Relaxed crystal structures

CsClO2 (Cmcm), relaxed in r2SCAN:
{"group": "Cmcm", "cell": {"a": 6.567, "b": 6.64, "c": 8.478}, "sites": [["Cs", "4a", 0, 0, 0], ["Cl", "4c", 0, 0.4666, 0.25], ["O", "8g", 0.1952, 0.3296, 0.25]]}

Ra(ClO2)2 (C2/m), relaxed in r2SCAN:
{"group": "C2/m", "cell": {"a": 6.637, "b": 6.932, "c": 6.256, "beta": 115.78}, "sites": [["Ra", "2a", 0, 0, 0], ["Cl", "4i", 0.6842, 0, 0.3438], ["O", "8j", 0.7578, 0.1821, 0.2464]]}

BaBrO2(ClO2) (Cm), no spin, relaxed in r2SCAN:
{"group": "Cm", "cell": {"a": 6.454, "b": 6.76, "c": 6.338, "beta": 115.14}, "sites": [["Ba", "2a", 0, 0, 0], ["Cl", "2a", 0.6877, 0, 0.3446], ["O", "4b", 0.7631, 0.1867, 0.2472], ["Br", "2a", 0.3222, 0, 0.6541], ["O", "4b", 0.2256, 0.1989, 0.7595]]}

SrBO2(ClO2) (Cm), relaxed in r2SCAN:
{"group": "Im", "cell": {"a": 10.871, "b": 4.576, "c": 4.469, "beta": 86.94}, "sites": [["Sr", "2a", 0, 0, 0], ["Cl", "2a", 0.2591, 0, 0.3449], ["O", "2a", 0.1292, 0, 0.5112], ["O", "2a", 0.3716, 0, 0.5503], ["O", "2a", 0.872, 0, 0.5003], ["O", "2a", 0.6397, 0, 0.491], ["B", "2a", 0.7555, 0, 0.499]]}

Sr(ClO2)(IO3) (Cm), relaxed in r2SCAN:
{"group": "Cm", "cell": {"a": 6.393, "b": 6.009, "c": 7.391, "beta": 100.48}, "sites": [["Sr", "2a", 0, 0, 0], ["Cl", "2a", 0.3804, 0, 0.7483], ["O", "4b", 0.268, 0.2084, 0.8169], ["I", "2a", 0.6959, 0, 0.36], ["O", "4b", 0.7372, 0.2228, 0.2033], ["O", "2a", 0.9477, 0, 0.5096]]}

Ba(ClO2)(IO3) (Cm), no spin, relaxed in r2SCAN:
{"group": "Cm", "cell": {"a": 6.626, "b": 7.088, "c": 7.224, "beta": 113.31}, "sites": [["Ba", "2a", 0, 0, 0], ["Cl", "2a", 0.3662, 0, 0.7651], ["O", "4b", 0.3013, 0.1743, 0.8624], ["I", "2a", 0.6666, 0, 0.3294], ["O", "4b", 0.7801, 0.194, 0.2367], ["O", "2a", 0.8353, 0, 0.5922]]}

HfO(ClO2)2 (C222), relaxed in r2SCAN:
{"group": "C222", "cell": {"a": 11.035, "b": 6.438, "c": 3.965}, "sites": [["Hf", "2a", 0, 0, 0], ["O", "2d", 0, 0, 0.5], ["Cl", "4k", 0.25, 0.25, 0.2273], ["O", "8l", 0.1377, 0.2346, -0.0166]]}

HfO(ClO2)2 (C2), no spin, relaxed in r2SCAN:
{"group": "C2", "cell": {"a": 11.047, "b": 6.297, "c": 3.923, "beta": 93.52}, "sites": [["Hf", "2a", 0, 0, 0], ["Cl", "4c", 0.2473, 0.2776, 0.2287], ["O", "2b", 0, 0.9528, 0.5], ["O", "4c", 0.1211, 0.2674, 0.0201], ["O", "4c", 0.1558, 0.7974, 0.0506]]}

ZrO(ClO2)2 (C2), relaxed in r2SCAN:
{"group": "C2", "cell": {"a": 11.189, "b": 6.294, "c": 3.924, "beta": 93.42}, "sites": [["Zr", "2a", 0, 0, 0], ["Cl", "4c", 0.2452, 0.2839, 0.2272], ["O", "2b", 0, 0.9461, 0.5], ["O", "4c", 0.1203, 0.2718, 0.0214], ["O", "4c", 0.159, 0.8028, 0.0509]]}

HfO(ClO2)2 (C2221), relaxed in r2SCAN:
{"group": "C222_1", "cell": {"a": 6.805, "b": 10.817, "c": 7.709}, "sites": [["Hf", "4a", 0.0473, 0, 0], ["Cl", "8c", 0.2122, 0.2421, 0.3902], ["O", "4b", 0, 0.0294, 0.25], ["O", "8c", 0.1526, 0.1518, 0.544], ["O", "8c", 0.2121, 0.3754, 0.4717]]}

HfO(ClO2)2 (C2/m), relaxed in r2SCAN:
{"group": "C2/m", "cell": {"a": 17.38, "b": 9.257, "c": 3.955, "beta": 92.88}, "sites": [["Hf", "4i", 0.0775, 0, 0.2673], ["O", "4i", 0.9513, 0, 0.2407], ["Cl", "4g", 0, 0.32, 0], ["O", "8j", 0.0578, 0.23, 0.2324], ["Cl", "4i", 0.2412, 0, 0.4536], ["O", "8j", 0.1843, 0.1296, 0.355]]}

HfO(ClO2)2 (I212121), relaxed in r2SCAN:
{"group": "I2_12_12_1", "cell": {"a": 15.614, "b": 8.469, "c": 3.936}, "sites": [["Hf", "4a", 0.1626, 0, 0.25], ["O", "4a", 0.3016, 0, 0.25], ["Cl", "4b", 0.25, 0.3475, 0], ["O", "8d", 0.1832, 0.2498, 0.2115], ["Cl", "4c", 0, 0.25, 0.2195], ["O", "8d", 0.0499, 0.1302, 0.4573]]}
